Relaxed structures from a DFT study of these cases:
- Pt (Fm-3m)
- pseudomorphic Pt on Ir(111)

They can include metastable forms and reference structures, such as a clean host or a free molecule. Learned potentials proposed many of the starting structures, and made any amorphous part.

Whole layers (Ir8Pt), relaxed in r2SCAN+rVV10 with the first 2 atoms held:
9
Lattice="2.7111 0 0 1.3555 2.3478 0 0 0 37.5" pbc="T T F"
Ir 1.355 0.783 2
Ir 2.711 1.565 4.214
Ir 0 0 6.407
Ir 1.356 0.783 8.629
Ir 2.711 1.565 10.843
Ir 0.001 0.001 13.061
Ir 1.357 0.783 15.279
Ir 2.713 1.566 17.434
Pt 0.001 0 19.728

Whole layers (Ir8Pt), relaxed in r2SCAN+rVV10 with the first 2 atoms held:
9
Lattice="2.7111 0 0 1.3555 2.3478 0 0 0 37.5" pbc="T T F"
Ir 1.355 0.783 2
Ir 2.711 1.565 4.214
Ir 0.001 0.001 6.407
Ir 1.358 0.784 8.63
Ir 2.715 1.567 10.842
Ir 0.005 0.003 13.062
Ir 1.362 0.786 15.277
Ir 2.718 1.569 17.438
Pt 1.366 0.789 19.758

Whole layers (Ir8Pt), relaxed in PBEsol with the first 2 atoms held:
9
Lattice="2.7085 0 0 1.3542 2.3456 0 0 0 37.4648" pbc="T T F"
Ir 1.354 0.782 1.998
Ir 2.708 1.564 4.21
Ir 4.06 2.345 6.401
Ir 1.349 0.78 8.621
Ir 2.701 1.56 10.834
Ir 4.053 2.341 13.05
Ir 1.342 0.776 15.266
Ir 2.695 1.557 17.422
Pt 4.049 2.338 19.705

Whole layers (Ir8Pt), relaxed in rev-vdW-DF2 with the first 2 atoms held:
9
Lattice="2.7288 0 0 1.3644 2.3632 0 0 0 37.7456" pbc="T T F"
Ir 1.364 0.788 2.013
Ir 2.729 1.575 4.241
Ir 4.093 2.363 6.449
Ir 1.363 0.787 8.685
Ir 2.727 1.574 10.914
Ir 4.091 2.362 13.147
Ir 1.361 0.786 15.379
Ir 2.725 1.573 17.55
Pt 4.09 2.361 19.858

Whole layers (Ir8Pt), relaxed in RPBE with the first 2 atoms held:
9
Lattice="2.7481 0 0 1.374 2.3799 0 0 0 38.0126" pbc="T T F"
Ir 1.374 0.793 2.027
Ir 2.748 1.587 4.271
Ir 0 0 6.492
Ir 1.374 0.793 8.745
Ir 2.748 1.587 10.989
Ir 0 0 13.237
Ir 1.375 0.794 15.485
Ir 2.749 1.587 17.668
Pt 0 0 20.002

Whole layers (Ir8Pt2), relaxed in PBEsol with the first 2 atoms held:
10
Lattice="2.7085 0 0 1.3542 2.3456 0 0 0 37.4648" pbc="T T F"
Ir 1.354 0.782 1.998
Ir 2.708 1.564 4.21
Ir 4.062 2.345 6.401
Ir 1.353 0.781 8.621
Ir 2.707 1.562 10.833
Ir 4.061 2.344 13.049
Ir 1.352 0.78 15.265
Ir 2.707 1.562 17.435
Pt 4.061 2.345 19.69
Pt 1.35 0.778 22.038

Whole layers (Ir8Pt2), relaxed in rev-vdW-DF2 with the first 2 atoms held:
10
Lattice="2.7288 0 0 1.3644 2.3632 0 0 0 37.7456" pbc="T T F"
Ir 1.364 0.788 2.013
Ir 2.729 1.575 4.241
Ir 1.364 2.363 6.449
Ir 1.364 0.787 8.685
Ir 2.728 1.575 10.913
Ir 1.364 2.363 13.146
Ir 1.364 0.787 15.378
Ir 2.728 1.575 17.564
Pt 2.728 0 19.842
Pt 1.364 0.787 22.218

Whole layers (Ir8Pt2), relaxed in RPBE with the first 2 atoms held:
10
Lattice="2.7481 0 0 1.374 2.3799 0 0 0 38.0126" pbc="T T F"
Ir 1.374 0.793 2.027
Ir 2.748 1.587 4.271
Ir 0 0 6.492
Ir 1.375 0.794 8.744
Ir 2.749 1.588 10.988
Ir 0.001 0.002 13.236
Ir 1.376 0.795 15.484
Ir 2.75 1.589 17.683
Pt 0.002 0.002 19.98
Pt 1.376 0.795 22.389

Whole layers (Ir8Pt2), relaxed in r2SCAN+rVV10 with the first 2 atoms held:
10
Lattice="2.7111 0 0 1.3555 2.3478 0 0 0 37.5" pbc="T T F"
Ir 1.355 0.783 2
Ir 2.711 1.565 4.214
Ir 2.71 0 6.407
Ir 1.353 0.783 8.63
Ir 2.707 1.565 10.842
Ir 2.706 0 13.059
Ir 1.35 0.782 15.279
Ir 2.705 1.565 17.446
Pt 4.061 2.347 19.713
Pt 2.708 1.565 22.102

Whole layers (Ir8Pt2), relaxed in r2SCAN+rVV10 with the first 2 atoms held:
10
Lattice="2.7111 0 0 1.3555 2.3478 0 0 0 37.5" pbc="T T F"
Ir 1.355 0.783 2
Ir 2.711 1.565 4.214
Ir 0.002 0.001 6.409
Ir 1.358 0.783 8.632
Ir 2.715 1.567 10.844
Ir 0.004 0.002 13.067
Ir 1.361 0.784 15.273
Ir 2.717 1.568 17.461
Pt 1.361 0.785 19.759
Pt 2.715 1.566 22.142

Whole layers (Ir8Pt2), relaxed in r2SCAN+rVV10 with the first 2 atoms held:
10
Lattice="2.7111 0 0 1.3555 2.3478 0 0 0 37.5" pbc="T T F"
Ir 1.355 0.783 2
Ir 2.711 1.565 4.214
Ir 0 0 6.409
Ir 1.356 0.782 8.632
Ir 2.712 1.565 10.845
Ir 1.356 2.347 13.067
Ir 1.356 0.782 15.272
Ir 2.712 1.565 17.462
Pt 1.356 0.781 19.751
Pt 1.355 2.345 22.108

Whole layers (Ir8Pt2), relaxed in r2SCAN+rVV10 with the first 2 atoms held:
10
Lattice="2.7111 0 0 1.3555 2.3478 0 0 0 37.5" pbc="T T F"
Ir 1.355 0.783 2
Ir 2.711 1.565 4.214
Ir 0 0 6.407
Ir 1.356 0.784 8.629
Ir 2.712 1.567 10.843
Ir 0.001 0.002 13.06
Ir 1.357 0.785 15.279
Ir 2.712 1.567 17.449
Pt 0.002 0.002 19.711
Pt 1.362 0.783 22.073

Whole layers (Ir8Pt3), relaxed in PBEsol with the first 2 atoms held:
11
Lattice="2.7085 0 0 1.3542 2.3456 0 0 0 37.4648" pbc="T T F"
Ir 1.354 0.782 1.998
Ir 2.708 1.564 4.21
Ir 4.061 2.345 6.402
Ir 1.35 0.78 8.623
Ir 2.703 1.561 10.835
Ir 4.056 2.343 13.052
Ir 1.346 0.778 15.266
Ir 2.699 1.56 17.442
Pt 4.051 2.34 19.706
Pt 1.341 0.775 22.034
Pt 2.694 1.556 24.378

Whole layers (Ir8Pt3), relaxed in rev-vdW-DF2 with the first 2 atoms held:
11
Lattice="2.7288 0 0 1.3644 2.3632 0 0 0 37.7456" pbc="T T F"
Ir 1.364 0.788 2.013
Ir 2.729 1.575 4.241
Ir 4.091 2.362 6.448
Ir 1.36 0.786 8.685
Ir 2.722 1.573 10.913
Ir 4.084 2.36 13.146
Ir 1.354 0.784 15.375
Ir 2.717 1.572 17.565
Pt 4.078 2.358 19.849
Pt 1.341 0.782 22.204
Pt 2.696 1.572 24.578

Whole layers (Ir8Pt3), relaxed in RPBE with the first 2 atoms held:
11
Lattice="2.7481 0 0 1.374 2.3799 0 0 0 38.0126" pbc="T T F"
Ir 1.374 0.793 2.027
Ir 2.748 1.587 4.271
Ir 0 0 6.491
Ir 1.374 0.794 8.744
Ir 2.749 1.587 10.987
Ir 0.001 0.001 13.235
Ir 1.375 0.794 15.48
Ir 2.75 1.587 17.682
Pt 0.003 0.002 19.988
Pt 1.381 0.798 22.373
Pt 2.757 1.594 24.778

Whole layers (Ir8Pt3), relaxed in r2SCAN+rVV10 with the first 2 atoms held:
11
Lattice="2.7111 0 0 1.3555 2.3478 0 0 0 37.5" pbc="T T F"
Ir 1.355 0.783 2
Ir 2.711 1.565 4.214
Ir 2.709 0.002 6.408
Ir 1.352 0.787 8.631
Ir 2.706 1.571 10.845
Ir 2.704 0.007 13.065
Ir 1.348 0.791 15.281
Ir 2.703 1.574 17.456
Pt 2.701 0.01 19.726
Pt 1.345 0.796 22.064
Pt 2.701 1.581 24.425

Whole layers (Ir8Pt3), relaxed in r2SCAN+rVV10 with the first 2 atoms held:
11
Lattice="2.7111 0 0 1.3555 2.3478 0 0 0 37.5" pbc="T T F"
Ir 1.355 0.783 2
Ir 2.711 1.565 4.214
Ir 2.711 0.001 6.407
Ir 1.355 0.785 8.63
Ir 2.71 1.568 10.843
Ir 2.71 0.004 13.06
Ir 1.354 0.787 15.276
Ir 2.709 1.57 17.452
Pt 2.709 0.005 19.718
Pt 1.353 0.789 22.065
Pt 2.709 0.006 24.447

Whole layers (Ir8Pt3), relaxed in r2SCAN+rVV10 with the first 2 atoms held:
11
Lattice="2.7111 0 0 1.3555 2.3478 0 0 0 37.5" pbc="T T F"
Ir 1.355 0.783 2
Ir 2.711 1.565 4.214
Ir 1.355 2.348 6.405
Ir 1.355 0.782 8.627
Ir 2.711 1.565 10.839
Ir 1.355 2.347 13.056
Ir 1.355 0.782 15.274
Ir 2.711 1.565 17.437
Pt 4.066 2.347 19.728
Pt 2.71 1.563 22.108
Pt 4.065 2.346 24.484

Whole layers (Ir8Pt3), relaxed in r2SCAN+rVV10 with the first 2 atoms held:
11
Lattice="2.7111 0 0 1.3555 2.3478 0 0 0 37.5" pbc="T T F"
Ir 1.355 0.783 2
Ir 2.711 1.565 4.214
Ir 1.356 2.347 6.406
Ir 1.356 0.782 8.629
Ir 2.711 1.564 10.841
Ir 1.356 2.346 13.059
Ir 1.356 0.781 15.277
Ir 2.711 1.563 17.442
Pt 1.356 2.345 19.734
Pt 2.711 1.561 22.102
Pt 1.356 0.778 24.457

Whole layers (Ir8Pt3), relaxed in r2SCAN+rVV10 with the first 2 atoms held:
11
Lattice="2.7111 0 0 1.3555 2.3478 0 0 0 37.5" pbc="T T F"
Ir 1.355 0.783 2
Ir 2.711 1.565 4.214
Ir 1.356 2.347 6.407
Ir 1.356 0.78 8.629
Ir 2.711 1.562 10.841
Ir 1.356 2.344 13.062
Ir 1.356 0.778 15.271
Ir 2.711 1.56 17.448
Pt 1.356 0.777 19.769
Pt 2.711 1.557 22.131
Pt 1.355 2.339 24.485

Whole layers (Ir8Pt3), relaxed in r2SCAN+rVV10 with the first 2 atoms held:
11
Lattice="2.7111 0 0 1.3555 2.3478 0 0 0 37.5" pbc="T T F"
Ir 1.355 0.783 2
Ir 2.711 1.565 4.214
Ir 2.712 0.002 6.407
Ir 1.357 0.786 8.63
Ir 2.712 1.57 10.842
Ir 2.713 0.006 13.064
Ir 1.358 0.789 15.272
Ir 2.714 1.573 17.448
Pt 1.359 0.792 19.769
Pt 2.715 1.574 22.145
Pt 1.359 0.794 24.52

Whole layers (Ir8Pt3), relaxed in r2SCAN+rVV10 with the first 2 atoms held:
11
Lattice="2.7111 0 0 1.3555 2.3478 0 0 0 37.5" pbc="T T F"
Ir 1.355 0.783 2
Ir 2.711 1.565 4.214
Ir 2.711 0 6.407
Ir 1.355 0.783 8.63
Ir 2.71 1.566 10.841
Ir 2.709 0.001 13.061
Ir 1.353 0.784 15.27
Ir 2.708 1.567 17.456
Pt 1.35 0.786 19.742
Pt 2.702 0.005 22.081
Pt 1.341 0.784 24.459

Whole layers (Ir8Pt3), relaxed in r2SCAN+rVV10 with the first 2 atoms held:
11
Lattice="2.7111 0 0 1.3555 2.3478 0 0 0 37.5" pbc="T T F"
Ir 1.355 0.783 2
Ir 2.711 1.565 4.214
Ir 2.71 0.001 6.406
Ir 1.353 0.785 8.628
Ir 2.708 1.568 10.839
Ir 2.708 0.004 13.059
Ir 1.351 0.787 15.267
Ir 2.707 1.57 17.452
Pt 1.352 0.787 19.741
Pt 2.707 0.004 22.069
Pt 2.706 1.568 24.427

Whole layers (Ir8Pt, net moment 0.5 μB), relaxed in r2SCAN+rVV10 with the first 2 atoms held:
9
Lattice="2.7111 0 0 1.3555 2.3478 0 0 0 37.5" pbc="T T F"
Ir 1.355 0.783 2
Ir 2.711 1.565 4.214
Ir 0 0 6.408
Ir 1.355 0.783 8.629
Ir 2.711 1.565 10.846
Ir 2.711 0 13.063
Ir 1.356 0.783 15.246
Pt 2.712 1.566 17.514
Ir 0.001 0.001 19.756

Whole layers (Ir8Pt, net moment 0.7 μB), relaxed in r2SCAN+rVV10 with the first 2 atoms held:
9
Lattice="2.7111 0 0 1.3555 2.3478 0 0 0 37.5" pbc="T T F"
Ir 1.355 0.783 2
Ir 2.711 1.565 4.214
Ir 1.355 2.348 6.408
Ir 1.355 0.782 8.629
Ir 2.71 1.564 10.846
Ir 4.065 2.347 13.063
Ir 1.354 0.781 15.239
Pt 2.71 1.564 17.526
Ir 1.354 0.781 19.806

Whole layers (Ir8Pt), relaxed in PBEsol with the first 2 atoms held:
9
Lattice="2.7085 0 0 1.3542 2.3456 0 0 0 37.4648" pbc="T T F"
Ir 1.354 0.782 1.998
Ir 2.708 1.564 4.21
Ir 0 0 6.402
Ir 1.354 0.782 8.62
Ir 2.709 1.565 10.836
Ir 2.709 0.001 13.049
Ir 1.355 0.784 15.233
Pt 2.71 1.566 17.491
Ir 0.002 0.003 19.723

Whole layers (Ir8Pt), relaxed in rev-vdW-DF2 with the first 2 atoms held:
9
Lattice="2.7288 0 0 1.3644 2.3632 0 0 0 37.7456" pbc="T T F"
Ir 1.364 0.788 2.013
Ir 2.729 1.575 4.241
Ir 0 0 6.449
Ir 1.365 0.788 8.684
Ir 2.729 1.575 10.917
Ir 1.365 2.363 13.146
Ir 1.364 0.787 15.347
Pt 2.728 1.574 17.626
Ir 1.364 2.362 19.882

Whole layers (Ir8Pt), relaxed in RPBE with the first 2 atoms held:
9
Lattice="2.7481 0 0 1.374 2.3799 0 0 0 38.0126" pbc="T T F"
Ir 1.374 0.793 2.027
Ir 2.748 1.587 4.271
Ir 0 0 6.493
Ir 1.374 0.793 8.744
Ir 2.748 1.586 10.993
Ir 1.373 2.379 13.238
Ir 1.373 0.793 15.451
Pt 2.748 1.586 17.753
Ir 1.374 2.379 20.027
